Relaxed point defects in AlLiC (F-43m)

Each is one defect in a periodic cell, named by the atoms that it adds and removes. Nearby atoms may have rearranged, and its site needn't be the most stable one. Unless it was free, the lattice is the bulk crystal's, which may come from another functional.

Al in place of one Li atom (Al65C64Li63, charge +2), relaxed in r2SCAN:
192
Lattice="-9.7853 0 9.7853 0 9.7853 9.7853 -9.7853 9.7853 0" pbc="T T T"
Al -0.119 2.447 2.446
Li -2.505 2.45 2.445
Li -4.898 4.89 2.445
Al -2.459 4.894 2.449
Li -7.339 7.282 2.445
Al -4.891 7.326 2.45
Al -7.339 9.663 2.447
Li -9.792 9.781 2.459
C -3.674 3.668 3.67
C -6.115 6.108 3.671
C -8.561 8.55 3.669
C -11.017 11.008 3.667
Li -4.898 2.449 4.887
Al -2.459 2.449 4.893
Li -7.339 4.89 4.887
Al -4.896 4.889 4.889
Li -2.456 4.895 4.891
Al -0.019 4.912 4.912
Al -12.231 7.339 4.89
Li -9.785 7.334 4.892
Al -7.335 7.325 4.893
Li -4.893 7.332 4.891
Al -2.446 7.339 4.901
Li -12.239 9.789 4.891
Al -9.794 9.776 4.901
Li -7.353 9.78 4.899
Al -4.874 9.767 4.911
Li -9.793 12.221 4.899
Al -7.338 12.232 5.013
C -6.115 3.668 6.111
C -8.559 6.114 6.116
C -3.668 6.114 6.117
C -11.006 8.562 6.114
C -6.115 8.568 6.109
C -13.454 11.009 6.116
C -8.559 11.008 6.126
C -11.001 13.453 6.109
Li -7.34 2.45 7.28
Al -4.891 2.449 7.326
Li -9.785 4.896 7.33
Al -7.335 4.893 7.326
Li -4.893 4.895 7.328
Al -2.446 4.901 7.339
Al -14.68 7.339 7.339
Li -12.232 7.343 7.338
Al -9.783 7.339 7.339
Li -7.339 7.343 7.338
Al -4.884 7.339 7.339
Li -2.446 7.342 7.338
Al -0.008 7.338 7.339
Li -14.678 9.789 7.33
Al -12.231 9.788 7.339
Li -9.785 9.789 7.345
Li -4.893 9.789 7.348
Al -2.446 9.777 7.339
Li -12.232 12.235 7.338
Li -9.785 14.68 7.348
Al -7.335 9.785 7.352
Al -9.785 12.234 7.352
Li -7.338 12.235 7.398
Al -4.891 12.228 7.353
Al -7.342 14.679 7.352
C -8.562 3.667 8.553
C -11.006 6.113 8.564
C -6.115 6.107 8.57
C -13.456 8.562 8.564
C -8.559 8.561 8.563
C -3.669 8.56 8.562
C -15.903 11.008 8.553
C -11.007 11.009 8.563
C -6.114 11.006 8.568
C -13.461 13.453 8.57
C -8.562 13.453 8.568
C -11.008 15.899 8.562
Al -7.339 2.447 9.666
Li -9.793 2.463 9.777
Li -12.239 4.896 9.784
Al -9.794 4.902 9.776
Li -7.353 4.903 9.776
Al -4.872 4.912 9.765
Li -14.678 7.335 9.784
Al -12.231 7.339 9.788
Li -9.785 7.35 9.785
Al -2.446 7.338 9.777
Al -7.336 7.352 9.785
Li -4.893 7.353 9.785
Li -17.111 9.781 9.778
Al -14.669 9.777 9.776
Li -12.224 9.789 9.785
Al -9.78 9.79 9.79
Li -7.339 9.794 9.79
Al -4.896 9.789 9.789
Li -2.457 9.789 9.785
Al -0.018 9.766 9.767
Li -14.67 12.222 9.777
Al -12.218 12.235 9.785
Li -9.78 12.234 9.79
Al -7.339 12.232 9.802
Li -4.898 12.235 9.79
Al -2.46 12.228 9.784
Li -12.222 14.68 9.785
Al -9.781 14.674 9.789
Li -7.339 14.675 9.79
Al -4.897 14.673 9.79
Li -9.784 17.117 9.785
Al -7.342 17.111 9.784
C -11.018 3.667 11.009
C -13.455 6.114 11.011
C -8.56 6.123 11.01
C -15.901 8.55 11.01
C -11.007 8.561 11.011
C -6.115 8.566 11.008
C -13.444 11.008 11.011
C -8.559 11.009 11.012
C -3.674 11.006 11.008
C -11.002 13.453 11.008
C -6.118 13.45 11.012
C -13.461 15.892 11.009
C -8.562 15.893 11.008
C -11.001 18.353 11.008
C -18.293 11.059 11.063
C -15.951 13.4 11.06
Li -9.793 4.903 12.217
Al -7.339 5.01 12.231
Li -12.232 7.343 12.23
Al -9.786 7.352 12.234
Li -7.34 7.4 12.23
Al -4.892 7.352 12.229
Li -14.671 9.78 12.217
Al -12.218 9.785 12.235
Li -9.78 9.794 12.231
Al -7.339 9.801 12.232
Li -4.898 9.794 12.231
Al -2.459 9.785 12.228
Al -17.125 12.237 12.232
Al -14.557 12.232 12.232
Li -12.173 12.235 12.231
Al -9.769 12.232 12.232
Li -7.339 12.235 12.231
Al -4.908 12.231 12.232
Li -14.67 14.688 12.244
Al -12.218 14.679 12.228
Li -9.78 14.676 12.231
Al -7.339 14.662 12.232
Li -12.232 17.128 12.231
Al -9.786 17.111 12.228
C -15.955 11.059 13.401
C -18.296 13.401 13.405
C -11 6.107 13.455
C -13.461 8.568 13.456
C -8.562 8.565 13.456
C -11.002 11.006 13.456
C -6.118 11.009 13.453
C -13.444 13.452 13.455
C -8.559 13.45 13.453
C -15.902 15.909 13.453
C -11.007 15.899 13.453
C -13.455 18.346 13.453
Li -9.785 7.352 14.676
Al -7.341 7.352 14.679
Li -12.222 9.789 14.676
Al -9.781 9.789 14.674
Li -7.339 9.793 14.672
Al -4.897 9.79 14.673
Li -14.67 12.249 14.685
Al -12.218 12.228 14.679
Li -9.78 12.235 14.672
Al -7.338 12.231 14.662
Li -17.111 14.688 14.685
Al -14.668 14.687 14.687
Li -12.224 14.681 14.677
Al -9.78 14.673 14.673
Li -14.678 17.135 14.677
C -11.008 8.56 15.902
C -13.462 11.006 15.894
C -8.562 11.006 15.896
C -15.901 13.452 15.911
C -11.007 13.451 15.901
C -18.347 15.892 15.894
C -13.456 15.898 15.9
C -15.903 18.346 15.901
Li -9.785 9.789 17.113
Al -7.342 9.785 17.111
Li -12.232 12.235 17.123
Al -9.786 12.228 17.111
Li -14.678 14.681 17.131
Al -12.231 14.676 17.124
Li -17.124 17.128 17.123
C -13.455 13.451 18.348
C -15.903 15.899 18.348
C -11 11.006 18.355
C -18.347 18.353 18.355

One Li vacancy (Al64C64Li63, charge -1), loosely relaxed in r2SCAN:
191
Lattice="-9.7853 0 9.7853 0 9.7853 9.7853 -9.7853 9.7853 0" pbc="T T T"
Al -4.879 2.446 2.447
Li -2.386 2.449 2.448
Al -7.339 4.905 2.447
Li -4.888 4.901 2.446
Li -7.34 7.403 2.448
Li -9.784 9.79 2.441
Al -9.782 7.346 2.453
Al -12.224 9.788 2.453
C -3.664 3.665 3.669
C -6.117 6.118 3.669
C -8.565 8.573 3.674
C -10.994 11.003 3.674
Al -7.339 2.446 4.906
Li -4.888 2.448 4.898
Al -9.788 4.894 4.896
Li -7.341 4.901 4.899
Al -4.892 4.892 4.893
Li -2.447 4.894 4.892
Al -0.004 4.897 4.898
Al -12.232 7.339 4.899
Li -9.788 7.35 4.896
Al -7.345 7.346 4.89
Li -4.895 7.341 4.892
Al -14.675 9.783 4.896
Li -12.224 9.786 4.896
Al -9.781 9.789 4.889
Li -7.332 9.79 4.891
Al -4.888 9.781 4.898
Al -12.224 12.225 4.891
Li -9.785 12.241 4.891
C -6.117 3.665 6.122
C -8.567 6.115 6.118
C -3.67 6.113 6.116
C -11.011 8.556 6.12
C -6.115 8.556 6.121
C -13.453 11.001 6.118
C -8.565 11.003 6.102
C -11.012 13.453 6.121
Al -9.782 2.452 7.347
Al -12.232 4.898 7.34
Li -9.788 4.898 7.347
Al -7.345 4.889 7.347
Li -4.895 4.894 7.339
Al -14.672 7.338 7.34
Li -12.232 7.342 7.34
Al -9.791 7.339 7.34
Li -7.342 7.342 7.34
Al -4.896 7.338 7.34
Li -2.447 7.342 7.34
Al -17.118 9.788 7.347
Li -14.676 9.786 7.347
Al -12.231 9.779 7.34
Li -9.788 9.786 7.332
Al -7.345 9.788 7.331
Li -4.895 9.79 7.341
Al -14.68 12.226 7.347
Li -12.232 12.232 7.34
Al -9.782 12.226 7.331
Li -7.34 12.235 7.279
Al -12.231 14.674 7.34
Li -9.784 14.679 7.341
Li -7.339 2.449 7.401
C -8.564 3.67 8.576
C -11.011 6.116 8.56
C -6.115 6.118 8.559
C -13.451 8.557 8.56
C -8.567 8.559 8.562
C -3.67 8.561 8.564
C -15.897 11.003 8.576
C -11.009 11.001 8.562
C -6.117 11.008 8.558
C -13.45 13.453 8.558
C -8.56 13.451 8.558
C -11.007 15.898 8.564
Li -9.783 2.442 9.787
Al -12.223 2.451 9.789
Al -14.675 4.894 9.784
Li -12.224 4.898 9.784
Al -9.78 4.887 9.791
Li -7.332 4.894 9.788
Al -4.888 4.897 9.782
Al -17.119 7.346 9.789
Li -14.676 7.35 9.784
Al -12.231 7.339 9.781
Li -9.788 7.334 9.784
Al -7.344 7.331 9.789
Li -4.895 7.343 9.788
Li -17.132 9.791 9.787
Al -14.682 9.789 9.79
Li -12.24 9.786 9.784
Al -9.787 9.783 9.784
Li -7.341 9.783 9.781
Al -4.893 9.785 9.786
Li -2.448 9.79 9.788
Al -0.005 9.78 9.781
Li -14.68 12.241 9.787
Al -12.239 12.226 9.789
Li -9.791 12.233 9.781
Al -7.339 12.231 9.773
Li -4.888 12.236 9.781
Li -12.231 14.679 9.788
Al -9.785 14.677 9.786
Li -7.338 14.686 9.781
Al -12.231 17.124 9.79
Li -9.784 17.126 9.788
Al -17.124 12.232 9.917
C -10.994 3.67 11.006
C -13.453 6.115 11.004
C -8.564 6.099 11.006
C -15.897 8.574 11.006
C -11.009 8.559 11.004
C -6.117 8.555 11.011
C -18.375 10.98 10.982
C -13.469 11.003 11.006
C -8.564 11.004 11.007
C -3.664 11.008 11.011
C -15.873 13.481 10.981
C -11.013 13.451 11.011
C -6.113 13.455 11.007
C -13.45 15.904 11.009
C -8.56 15.904 11.011
C -11.013 18.341 11.009
Al -12.223 4.889 12.227
Li -9.784 4.894 12.239
Al -14.681 7.346 12.227
Li -12.232 7.342 12.231
Al -9.782 7.331 12.227
Li -7.339 7.281 12.233
Li -14.68 9.79 12.24
Al -12.239 9.788 12.227
Li -9.79 9.783 12.231
Al -7.339 9.772 12.232
Li -4.888 9.783 12.234
Al -17.124 9.914 12.232
Al -19.439 12.232 12.232
Al -14.809 12.231 12.231
Li -12.293 12.235 12.233
Al -9.798 12.231 12.232
Li -7.339 12.235 12.233
Al -17.124 14.545 12.232
Li -14.68 14.679 12.226
Al -12.239 14.675 12.238
Li -9.791 14.686 12.234
Al -14.681 17.116 12.238
Li -12.232 17.128 12.235
C -11.012 6.118 13.456
C -13.45 8.556 13.456
C -8.56 8.555 13.454
C -15.874 10.981 13.482
C -11.013 11.008 13.454
C -6.113 11.004 13.458
C -18.374 13.48 13.482
C -13.467 13.455 13.458
C -8.564 13.455 13.458
C -15.898 15.885 13.458
C -11.009 15.9 13.461
C -13.453 18.344 13.461
Al -17.124 12.232 14.547
Al -12.231 7.338 14.675
Li -9.784 7.343 14.677
Li -12.231 9.79 14.677
Al -9.785 9.785 14.678
Li -7.338 9.783 14.684
Li -14.68 12.228 14.676
Al -12.239 12.237 14.675
Li -9.791 12.236 14.684
Li -17.131 14.68 14.676
Al -14.682 14.673 14.674
Li -12.24 14.683 14.681
Al -17.118 17.116 14.676
Li -14.676 17.12 14.681
C -11.007 8.561 15.901
C -13.45 11.006 15.906
C -8.56 11.008 15.907
C -15.898 13.455 15.888
C -11.009 13.458 15.903
C -18.347 15.903 15.906
C -13.451 15.902 15.905
C -15.895 18.344 15.903
Al -12.231 9.788 17.125
Li -9.784 9.79 17.124
Al -14.681 12.237 17.117
Li -12.232 12.237 17.125
Al -17.118 14.674 17.117
Li -14.676 14.683 17.117
Al -19.567 17.124 17.125
Li -17.122 17.128 17.125
C -11.012 11.006 18.344
C -13.453 13.458 18.347
C -15.895 15.9 18.347
C -18.347 18.341 18.344
